Relaxed structures: Pnnm PtGe2(010) on P-3m1 La2O2Se(0001)

5 cells of PtGe2(010) on 6 of La2O2Se(0001), with [10-2] along [11-20]; the film is strained by +3.2% and −1.2% in the plane and −0.6% along its normal. The learned potential PET-MAD placed the film on the substrate, for up to three pairs of terminations. DFT then relaxed up to 6 Å on each side of the interface, with the rest of the substrate held and the rest of the film rigid, and the same atoms of each slab alone.

The interface (40 Ge, 36 La, 36 O, 20 Pt and 18 Se atoms), relaxed in r2SCAN+rVV10:
150
Lattice="-8.148 0 0 2.037 -10.5846 0 0 0 46.08" pbc="T T F"
O -6.113 -8.234 6.918
O -2.039 -8.234 6.918
O -4.076 -4.706 6.918
O -0.002 -4.706 6.918
O -6.113 -1.178 6.918
O -2.039 -1.178 6.918
La -4.077 -9.409 7.463
La -0.003 -9.409 7.463
La -6.114 -5.881 7.463
La -2.04 -5.881 7.463
La -4.077 -2.352 7.463
La -0.003 -2.352 7.463
Se -2.038 -10.582 9.543
Se 2.036 -10.582 9.543
Se -4.075 -7.053 9.543
Se -0.001 -7.053 9.543
Se -6.112 -3.525 9.543
Se -2.038 -3.525 9.543
La -6.111 -8.232 11.616
La -2.037 -8.232 11.616
La -4.074 -4.704 11.616
La 0 -4.704 11.616
La -6.111 -1.176 11.616
La -2.037 -1.176 11.616
O -4.074 -9.409 12.247
O 0 -9.409 12.247
O -6.111 -5.88 12.247
O -2.037 -5.88 12.247
O -4.074 -2.352 12.247
O 0 -2.352 12.247
O -6.111 -8.232 14.017
O -2.037 -8.232 14.017
O -4.074 -4.704 14.017
O 0 -4.704 14.017
O -6.111 -1.176 14.017
O -2.037 -1.176 14.017
La -4.074 -9.409 14.647
La 0 -9.409 14.647
La -6.111 -5.88 14.647
La -2.037 -5.88 14.647
La -4.074 -2.352 14.647
La 0 -2.352 14.647
Se -4.074 -7.056 16.708
Se 0 -7.056 16.708
Se -6.111 -3.528 16.708
Se -2.037 -3.528 16.708
Se -4.074 0 16.708
Se 0 0 16.708
La -6.111 -8.232 18.769
La -2.037 -8.232 18.769
La -4.074 -4.704 18.769
La 0 -4.704 18.769
La -6.111 -1.176 18.769
La -2.037 -1.176 18.769
O -4.074 -9.409 19.399
O 0 -9.409 19.399
O -6.111 -5.88 19.399
O -2.037 -5.88 19.399
O -4.074 -2.352 19.399
O 0 -2.352 19.399
O -6.111 -8.232 21.169
O -2.037 -8.232 21.169
O -4.074 -4.704 21.169
O 0 -4.704 21.169
O -6.111 -1.176 21.169
O -2.037 -1.176 21.169
La -4.085 -9.403 21.791
La 0.007 -9.402 21.795
La -6.124 -5.872 21.803
La -2.03 -5.883 21.808
La -4.074 -2.365 21.797
La -0.002 -2.35 21.805
Se -2.007 -10.576 23.797
Se -4.105 -7.032 23.795
Se -6.167 -3.511 23.815
Se 0.004 -7.082 23.894
Se -0.051 -0.02 23.9
Se -1.916 -3.559 23.975
La -2.161 -8.228 25.775
La -4.172 -4.618 25.803
La -2.183 -1.161 25.899
La -6.051 -1.104 25.871
La -6.049 -8.28 26.044
La 0.141 -4.936 26.198
O -4.023 -9.355 26.272
O -6.032 -5.98 26.282
O -4.046 -2.236 26.26
O -0.279 -9.405 26.678
O -2.215 -6.017 26.659
O -7.027 -2.965 26.984
Ge -0.24 -0.404 28.309
Ge -0.187 -9.031 28.545
Ge -2.179 -6.357 28.56
Ge -4.48 -4.605 28.807
Ge -6.637 -2.622 28.774
Pt 0.172 -6.719 29.177
Pt -5.962 -8.683 29.317
Pt -4.27 -2.176 29.347
Pt -6.144 -0.129 29.303
Pt -2.209 -4.039 29.45
Ge -3.619 -8.17 29.86
Ge -1.672 -1.725 29.934
Ge -1.713 -10.376 29.993
Ge -5.771 -6.22 30.078
Ge 0.193 -4.245 30.06
Ge -0.623 -7.232 31.532
Ge 1.38 -9.314 31.625
Ge -2.724 -5.043 31.648
Ge -4.777 -2.966 31.64
Ge -6.786 -0.876 31.627
Pt -3.006 -7.46 32.229
Pt -1.048 -9.62 32.3
Pt -7.166 -3.363 32.317
Pt -1.025 -1.135 32.307
Pt -5.123 -5.459 32.37
Ge -3.411 -9.922 33.085
Ge -5.393 -7.856 33.107
Ge 0.649 -5.753 33.099
Ge -1.384 -3.557 33.107
Ge -3.402 -1.475 33.1
Ge -0.339 -8.879 34.608
Ge -2.376 -6.763 34.608
Ge -4.413 -4.646 34.608
Ge -6.45 -2.529 34.608
Ge -0.339 -0.412 34.608
Pt -6.113 -8.577 35.404
Pt -0.002 -6.46 35.404
Pt -2.039 -4.343 35.404
Pt -4.076 -2.226 35.404
Pt -6.113 -0.109 35.404
Ge -1.674 -10.372 36.13
Ge -3.711 -8.255 36.13
Ge -5.748 -6.138 36.13
Ge 0.363 -4.021 36.13
Ge -1.674 -1.904 36.13
Ge 1.349 -9.327 37.735
Ge -0.688 -7.21 37.735
Ge -2.725 -5.094 37.735
Ge -4.762 -2.977 37.735
Ge -6.8 -0.86 37.735
Pt -1.051 -9.645 38.397
Pt -3.088 -7.528 38.397
Pt -5.125 -5.412 38.397
Pt -7.162 -3.295 38.397
Pt -1.051 -1.178 38.397
Ge -3.416 -9.894 39.192
Ge -5.453 -7.777 39.192
Ge 0.658 -5.66 39.192
Ge -1.379 -3.543 39.192
Ge -3.416 -1.426 39.192

The strained slab of Pnnm PtGe2(010) alone (40 Ge and 20 Pt atoms), relaxed in r2SCAN+rVV10:
60
Lattice="-8.148 0 0 2.037 -10.5846 0 0 0 24" pbc="T T F"
Ge -0.222 -8.967 6.649
Ge -4.464 -4.532 6.614
Ge -0.304 -0.421 6.649
Ge -6.585 -2.524 7.175
Ge -2.196 -6.56 7.252
Pt -6.025 -8.732 7.605
Pt 0.204 -6.765 7.612
Pt -4.222 -2.173 7.606
Pt -6.132 -0.107 7.636
Pt -2.291 -4.131 7.674
Ge -1.656 -10.369 8.202
Ge -3.704 -8.257 8.23
Ge -5.669 -6.112 8.188
Ge 0.152 -4.264 8.228
Ge -1.696 -1.817 8.208
Ge 1.365 -9.35 9.837
Ge -0.635 -7.242 9.866
Ge -2.728 -5.058 9.893
Ge -4.761 -3.005 9.852
Ge -6.821 -0.865 9.886
Pt -1.041 -9.641 10.549
Pt -3.042 -7.5 10.528
Pt -7.16 -3.309 10.493
Pt -5.107 -5.437 10.574
Pt -1.068 -1.17 10.572
Ge -3.404 -9.95 11.343
Ge -5.438 -7.852 11.336
Ge 0.667 -5.722 11.346
Ge -3.438 -1.488 11.342
Ge -1.368 -3.588 11.357
Ge -0.35 -8.889 12.855
Ge -2.387 -6.772 12.855
Ge -4.424 -4.655 12.855
Ge -6.461 -2.538 12.855
Ge -0.35 -0.421 12.855
Pt -6.124 -8.586 13.651
Pt -0.013 -6.469 13.651
Pt -2.05 -4.352 13.651
Pt -4.087 -2.235 13.651
Pt -6.124 -0.118 13.651
Ge -1.685 -10.381 14.376
Ge -3.721 -8.264 14.376
Ge -5.758 -6.148 14.376
Ge 0.352 -4.031 14.376
Ge -1.685 -1.914 14.376
Ge 1.338 -9.337 15.982
Ge -0.699 -7.22 15.982
Ge -2.736 -5.103 15.982
Ge -4.773 -2.986 15.982
Ge -6.81 -0.869 15.982
Pt -1.062 -9.655 16.644
Pt -3.099 -7.538 16.644
Pt -5.136 -5.421 16.644
Pt -7.173 -3.304 16.644
Pt -1.062 -1.187 16.644
Ge -3.427 -9.903 17.438
Ge -5.464 -7.786 17.438
Ge 0.647 -5.669 17.438
Ge -1.39 -3.552 17.438
Ge -3.427 -1.435 17.438
